Relaxed surfaces of Hf8C2O (C2/m)

Miller indices refer to the conventional cell with roughly a = 10.3 Å, b = 7.7 Å, c = 4.9 Å, beta = 90.7°. A slab's termination, or an adsorbate's site, needn't be the most stable one. Unless it was free, the lattice is the bulk crystal's, which may come from another functional.

A (001) slab (8 C, 32 Hf and 4 O atoms), relaxed in r2SCAN:
44
Lattice="7.6363 0 0 0 10.2302 0 0 0 24.7445" pbc="T T F"
O 0 0.082 7.728
Hf 0 8.448 8.644
Hf 1.593 0.996 8.706
Hf 6.043 0.996 8.706
C 3.818 1.11 8.692
Hf 3.818 3.302 8.689
C 0 6.196 8.695
Hf 2.184 6.154 8.743
Hf 5.452 6.154 8.743
Hf 0 3.946 9
Hf 3.818 9.064 8.988
Hf 0 1.746 11.117
Hf 2.224 4.017 11.122
Hf 5.412 4.017 11.122
Hf 3.818 6.866 11.131
Hf 1.591 9.129 11.119
Hf 6.046 9.129 11.119
Hf 3.818 1.138 11.194
C 0 3.938 11.2
Hf 0 6.245 11.205
C 3.818 9.059 11.188
O 3.818 5.057 12.373
O 0 10.183 12.371
C 3.818 1.071 13.545
Hf 3.818 8.994 13.539
Hf 1.594 0.992 13.623
Hf 6.043 0.992 13.623
Hf 3.818 3.263 13.627
Hf 0 3.871 13.55
Hf 2.228 6.11 13.625
Hf 5.409 6.11 13.625
C 0 6.18 13.556
Hf 0 8.374 13.614
Hf 3.818 1.063 15.744
Hf 0 6.175 15.756
Hf 2.225 4.013 16.038
Hf 5.411 4.013 16.038
C 3.818 9.043 16.049
Hf 1.634 9.086 16.001
Hf 6.002 9.086 16.001
Hf 0 1.707 16.056
C 0 3.899 16.052
Hf 3.818 6.791 16.101
O 3.818 4.927 17.017

A (001) slab with F added as an adsorbate (8 C, 1 F, 32 Hf and 4 O atoms), relaxed in r2SCAN with the first 23 atoms held:
45
Lattice="7.6363 0 0 0 10.2302 0 0 0 24.7445" pbc="T T F"
O 0 0.082 6.478
C 3.818 1.11 7.442
Hf 3.818 3.302 7.439
C 0 6.196 7.445
Hf 0 8.448 7.394
Hf 1.593 0.996 7.456
Hf 6.043 0.996 7.456
Hf 2.184 6.154 7.493
Hf 5.452 6.154 7.493
Hf 3.818 9.064 7.738
Hf 0 3.946 7.75
Hf 3.818 1.138 9.944
Hf 0 1.746 9.867
C 0 3.938 9.95
Hf 2.224 4.017 9.872
Hf 5.412 4.017 9.872
Hf 3.818 6.866 9.881
Hf 1.591 9.129 9.869
C 3.818 9.059 9.938
Hf 6.046 9.129 9.869
Hf 0 6.245 9.955
O 3.818 5.057 11.123
O 0 10.183 11.121
C 3.818 1.07 12.296
Hf 0.003 3.872 12.297
C 0 6.184 12.304
Hf 3.821 8.989 12.291
Hf 1.589 0.993 12.382
Hf 6.047 0.996 12.385
Hf 3.816 3.263 12.374
Hf 2.23 6.115 12.371
Hf 5.407 6.112 12.369
Hf 7.634 8.385 12.381
Hf 3.812 1.069 14.488
Hf 7.634 6.177 14.491
Hf 0.008 1.743 14.817
C 0.002 3.924 14.782
Hf 2.228 4.006 14.793
Hf 5.413 4.002 14.791
Hf 3.825 6.778 14.849
C 3.819 9.025 14.766
Hf 1.647 9.102 14.762
Hf 5.991 9.109 14.764
O 3.822 4.917 15.771
F 0.003 10.039 15.939

A (001) slab with H added as an adsorbate (8 C, 1 H, 32 Hf and 4 O atoms), relaxed in r2SCAN with the first 23 atoms held:
45
Lattice="7.6363 0 0 0 10.2302 0 0 0 24.7445" pbc="T T F"
O 0 0.082 6.478
C 3.818 1.11 7.442
Hf 3.818 3.302 7.439
C 0 6.196 7.445
Hf 0 8.448 7.394
Hf 1.593 0.996 7.456
Hf 6.043 0.996 7.456
Hf 2.184 6.154 7.493
Hf 5.452 6.154 7.493
Hf 3.818 9.064 7.738
Hf 0 3.946 7.75
Hf 3.818 1.138 9.944
Hf 0 1.746 9.867
C 0 3.938 9.95
Hf 2.224 4.017 9.872
Hf 5.412 4.017 9.872
Hf 3.818 6.866 9.881
Hf 1.591 9.129 9.869
C 3.818 9.059 9.938
Hf 6.046 9.129 9.869
Hf 0 6.245 9.955
O 3.818 5.057 11.123
O 0 10.183 11.121
C 3.818 1.072 12.295
Hf 0.003 3.873 12.3
C 0 6.183 12.31
Hf 3.821 8.995 12.288
Hf 1.594 0.995 12.368
Hf 6.042 1 12.369
Hf 3.814 3.265 12.378
Hf 2.229 6.115 12.375
Hf 5.408 6.111 12.373
Hf 7.633 8.381 12.375
Hf 3.817 1.064 14.494
Hf 7.634 6.178 14.504
Hf 0.006 1.703 14.808
C 0.001 3.905 14.798
Hf 2.224 4.007 14.793
Hf 5.414 4.002 14.79
C 3.82 9.03 14.779
Hf 1.628 9.118 14.757
Hf 6.011 9.123 14.759
Hf 3.824 6.786 14.855
O 3.822 4.918 15.771
H 0.004 10.043 15.83

A (001) slab with H added as an adsorbate (8 C, 1 H, 32 Hf and 4 O atoms), relaxed in r2SCAN with the first 23 atoms held:
45
Lattice="7.6363 0 0 0 10.2302 0 0 0 24.7445" pbc="T T F"
O 0 0.082 6.478
C 3.818 1.11 7.442
Hf 3.818 3.302 7.439
C 0 6.196 7.445
Hf 0 8.448 7.394
Hf 1.593 0.996 7.456
Hf 6.043 0.996 7.456
Hf 2.184 6.154 7.493
Hf 5.452 6.154 7.493
Hf 3.818 9.064 7.738
Hf 0 3.946 7.75
Hf 3.818 1.138 9.944
Hf 0 1.746 9.867
C 0 3.938 9.95
Hf 2.224 4.017 9.872
Hf 5.412 4.017 9.872
Hf 3.818 6.866 9.881
Hf 1.591 9.129 9.869
C 3.818 9.059 9.938
Hf 6.046 9.129 9.869
Hf 0 6.245 9.955
O 3.818 5.057 11.123
O 0 10.183 11.121
C 3.819 1.069 12.314
Hf 0.003 3.877 12.307
C 0 6.17 12.3
Hf 7.634 8.36 12.326
Hf 3.822 8.994 12.284
Hf 1.594 0.981 12.379
Hf 6.043 0.985 12.381
Hf 3.814 3.263 12.384
Hf 2.229 6.117 12.383
Hf 5.409 6.113 12.38
Hf 3.819 1.042 14.512
Hf 7.634 6.214 14.523
Hf 1.612 9.015 14.735
Hf 6.03 9.018 14.741
Hf 0.003 1.718 14.814
C 7.634 3.903 14.807
Hf 2.221 4.025 14.794
Hf 5.415 4.02 14.791
C 3.82 9.036 14.811
Hf 3.826 6.785 14.854
H 0.003 8.003 15.726
O 3.82 4.92 15.78

A (001) slab with OH added as an adsorbate (8 C, 1 H, 32 Hf and 5 O atoms), relaxed in r2SCAN with the first 23 atoms held:
46
Lattice="7.6363 0 0 0 10.2302 0 0 0 24.7445" pbc="T T F"
O 0 0.082 6.478
C 3.818 1.11 7.442
Hf 3.818 3.302 7.439
C 0 6.196 7.445
Hf 0 8.448 7.394
Hf 1.593 0.996 7.456
Hf 6.043 0.996 7.456
Hf 2.184 6.154 7.493
Hf 5.452 6.154 7.493
Hf 3.818 9.064 7.738
Hf 0 3.946 7.75
Hf 3.818 1.138 9.944
Hf 0 1.746 9.867
C 0 3.938 9.95
Hf 2.224 4.017 9.872
Hf 5.412 4.017 9.872
Hf 3.818 6.866 9.881
Hf 1.591 9.129 9.869
C 3.818 9.059 9.938
Hf 6.046 9.129 9.869
Hf 0 6.245 9.955
O 3.818 5.057 11.123
O 0 10.183 11.121
C 3.819 1.07 12.294
Hf 0.001 3.874 12.297
C 0 6.185 12.303
Hf 3.818 8.99 12.291
Hf 1.589 0.996 12.383
Hf 6.047 0.994 12.381
Hf 3.818 3.263 12.375
Hf 2.23 6.114 12.37
Hf 5.407 6.115 12.371
Hf 0.001 8.384 12.379
Hf 3.822 1.069 14.488
Hf 0 6.177 14.493
Hf 7.63 1.739 14.819
C -0.001 3.926 14.785
Hf 2.225 4.001 14.796
Hf 5.409 4.005 14.797
C 3.819 9.028 14.775
Hf 1.644 9.1 14.762
Hf 5.993 9.096 14.761
Hf 3.814 6.778 14.855
O 3.816 4.918 15.775
O -0.001 10.037 15.976
H 7.635 10.018 16.941
